Relaxed structures: Fm-3m ZrO2(111) on I41/amd GdVO4(100)

4 cells of ZrO2(111) on 1 of GdVO4(100), with [1-21] along [001]; the film is strained by +1.5% and −0.4% in the plane and −0.4% along its normal. The learned potential PET-MAD placed the film on the substrate, for up to three pairs of terminations. DFT then relaxed up to 6 Å on each side of the interface, with the rest of the substrate held and the rest of the film rigid, and the same atoms of each slab alone.

The interface (12 Gd, 104 O, 12 V and 28 Zr atoms), relaxed in r2SCAN+rVV10:
156
Lattice="6.3167 0 0 0 7.1589 0 0 0 53.76" pbc="T T F"
O 5.899 0 6.525
O 5.159 3.576 6.524
O 3.599 1.302 7.656
O 1.143 2.271 7.655
V 0.002 3.577 7.709
O 1.143 4.884 7.651
O 3.602 5.85 7.654
V 4.741 7.156 7.711
Gd 3.21 3.575 7.841
Gd 1.531 7.156 7.84
O 5.246 3.579 9.082
O 5.814 7.153 9.084
O 2.688 3.58 10.007
O 2.052 7.155 10.008
V 3.167 0 11.313
O 4.253 1.313 11.322
O 0.488 2.265 11.322
V 1.573 3.579 11.312
Gd 4.745 3.579 11.299
O 0.484 4.891 11.323
O 4.253 5.845 11.327
Gd 6.313 7.158 11.301
O 2.066 0 12.612
O 2.671 3.579 12.612
O 5.83 0 13.559
O 5.225 3.579 13.559
Gd 1.579 0 14.875
V 4.737 0 14.875
O 3.646 1.316 14.875
O 1.092 2.263 14.875
V 0 3.579 14.875
Gd 3.158 3.579 14.875
O 1.092 4.895 14.875
O 3.646 5.843 14.875
O 5.83 0 16.191
O 5.225 3.579 16.191
O 2.066 0 17.139
O 2.671 3.579 17.139
Gd 0 0 18.454
V 3.158 0 18.454
O 4.25 1.316 18.454
O 0.487 2.263 18.454
V 1.579 3.579 18.454
Gd 4.737 3.579 18.454
O 0.487 4.895 18.454
O 4.25 5.843 18.454
O 2.066 0 19.77
O 2.671 3.579 19.77
O 5.83 0 20.718
O 5.225 3.579 20.718
Gd 1.569 0 22.021
V 4.735 0 22.03
O 3.643 1.312 22.027
O 1.086 2.27 22.04
Gd 3.161 3.58 22.026
V 6.309 3.58 22.04
O 1.086 4.89 22.039
O 3.643 5.848 22.027
O 5.82 0.001 23.343
O 5.218 3.581 23.351
O 2.082 0.002 24.272
O 2.689 3.582 24.282
O 0.456 2.254 25.473
V 1.52 3.581 25.511
O 0.456 4.908 25.475
Gd 0.012 0.002 25.636
V 3.181 0.002 25.561
O 4.267 1.312 25.601
O 4.267 5.85 25.601
Gd 4.737 3.581 25.66
O 2.071 0.002 26.873
O 2.524 3.58 26.884
O 5.687 3.58 27.826
O 5.97 0.002 27.968
O 3.451 1.741 28.417
O 3.452 5.421 28.414
Zr 2.485 0 28.997
Zr 5.434 1.79 29.033
Zr 2.529 3.581 29.017
Zr 5.434 5.373 29.035
O 1.183 1.919 29.538
O 1.184 5.244 29.535
O 4.382 0 29.918
O 4.384 3.582 29.917
O 2.127 0.001 31.117
O 5.551 1.789 31.202
O 2.26 3.581 31.25
O 5.553 5.372 31.203
Zr 1.246 1.806 31.898
Zr 1.247 5.356 31.9
Zr 4.495 0.002 31.991
Zr 4.436 3.581 31.994
O 3.39 1.762 32.631
O 3.391 5.4 32.631
O 0.176 0.002 32.716
O 0.173 3.581 32.701
O 4.438 0.002 34.142
O 1.28 1.791 34.142
O 4.438 3.581 34.142
O 1.28 5.371 34.142
Zr 0.223 0.002 34.87
Zr 3.382 1.791 34.87
Zr 0.223 3.581 34.87
Zr 3.382 5.371 34.87
O 2.325 0.001 35.597
O 5.483 1.791 35.597
O 2.325 3.581 35.597
O 5.483 5.37 35.597
O 0.227 0.002 37.064
O 3.385 1.791 37.064
O 0.227 3.581 37.064
O 3.385 5.371 37.064
Zr 2.329 0.002 37.791
Zr 5.487 1.791 37.791
Zr 2.329 3.581 37.791
Zr 5.487 5.371 37.791
O 4.43 0.001 38.518
O 1.272 1.791 38.518
O 4.43 3.581 38.518
O 1.272 5.37 38.518
O 2.333 0.002 39.985
O 5.491 1.791 39.985
O 2.333 3.581 39.985
O 5.491 5.371 39.985
Zr 4.434 0.002 40.712
Zr 1.276 1.791 40.712
Zr 4.434 3.581 40.712
Zr 1.276 5.371 40.712
O 0.219 0.001 41.439
O 3.377 1.791 41.439
O 0.219 3.581 41.439
O 3.377 5.37 41.439
O 4.454 0 42.908
O 1.296 1.79 42.908
O 4.454 3.58 42.908
O 1.296 5.369 42.908
Zr 3.411 1.787 43.629
Zr 0.252 3.577 43.629
Zr 3.411 5.367 43.629
Zr 0.252 7.156 43.629
O 2.347 -0.001 44.367
O 5.505 1.789 44.367
O 2.347 3.579 44.367
O 5.505 5.368 44.367
O 0.28 0.001 45.774
O 3.438 1.791 45.774
O 0.28 3.581 45.774
O 3.438 5.371 45.774
Zr 5.475 1.789 46.505
Zr 2.316 3.579 46.505
Zr 5.475 5.368 46.505
Zr 2.316 7.158 46.505
O 4.518 0.002 47.293
O 1.359 1.792 47.293
O 4.518 3.582 47.293
O 1.359 5.371 47.293

The strained slab of Fm-3m ZrO2(111) alone (56 O and 28 Zr atoms), relaxed in r2SCAN+rVV10:
84
Lattice="6.3167 0 0 0 7.1589 0 0 0 33.6" pbc="T T F"
O 3.45 1.796 7.271
O 3.45 5.372 7.271
O 0.056 0.004 7.388
O 0.056 3.583 7.387
Zr 5.415 1.795 8.061
Zr 5.415 5.374 8.061
Zr 2.346 0.002 8.164
Zr 2.349 3.581 8.162
O 1.358 1.792 8.778
O 1.358 5.372 8.778
O 4.284 0.004 8.919
O 4.286 3.583 8.92
O 5.548 1.793 10.191
O 5.548 5.374 10.191
O 2.22 0.004 10.317
O 2.22 3.583 10.316
Zr 4.436 0.004 11.017
Zr 1.234 1.794 10.972
Zr 4.436 3.583 11.017
Zr 1.234 5.373 10.972
O 3.412 1.794 11.686
O 3.412 5.373 11.686
O 0.143 0.004 11.753
O 0.143 3.583 11.753
O 4.428 0.004 13.195
O 1.27 1.794 13.195
O 4.428 3.584 13.195
O 1.27 5.373 13.195
Zr 0.213 0.004 13.922
Zr 3.372 1.794 13.922
Zr 0.213 3.584 13.922
Zr 3.372 5.373 13.922
O 2.315 0.004 14.649
O 5.473 1.794 14.649
O 2.315 3.583 14.649
O 5.473 5.373 14.649
O 0.217 0.004 16.116
O 3.375 1.794 16.116
O 0.217 3.584 16.116
O 3.375 5.373 16.116
Zr 2.319 0.004 16.843
Zr 5.477 1.794 16.843
Zr 2.319 3.584 16.843
Zr 5.477 5.373 16.843
O 4.42 0.004 17.571
O 1.262 1.794 17.571
O 4.42 3.583 17.571
O 1.262 5.373 17.571
O 2.323 0.004 19.037
O 5.481 1.794 19.037
O 2.323 3.584 19.037
O 5.481 5.373 19.037
Zr 4.425 0.004 19.765
Zr 1.266 1.794 19.765
Zr 4.425 3.584 19.765
Zr 1.266 5.373 19.765
O 0.209 0.004 20.492
O 3.368 1.794 20.492
O 0.209 3.583 20.492
O 3.368 5.373 20.492
O 4.444 0.003 21.96
O 1.286 1.792 21.96
O 4.444 3.582 21.96
O 1.286 5.372 21.96
Zr 0.242 0 22.682
Zr 3.401 1.79 22.682
Zr 0.242 3.58 22.682
Zr 3.401 5.369 22.682
O 2.337 0.002 23.419
O 5.495 1.792 23.419
O 2.337 3.581 23.419
O 5.495 5.371 23.419
O 0.27 0.004 24.826
O 3.428 1.794 24.826
O 0.27 3.583 24.826
O 3.428 5.373 24.826
Zr 2.306 0.002 25.557
Zr 5.465 1.792 25.557
Zr 2.306 3.581 25.557
Zr 5.465 5.371 25.557
O 4.508 0.005 26.346
O 1.349 1.794 26.346
O 4.508 3.584 26.346
O 1.349 5.374 26.346
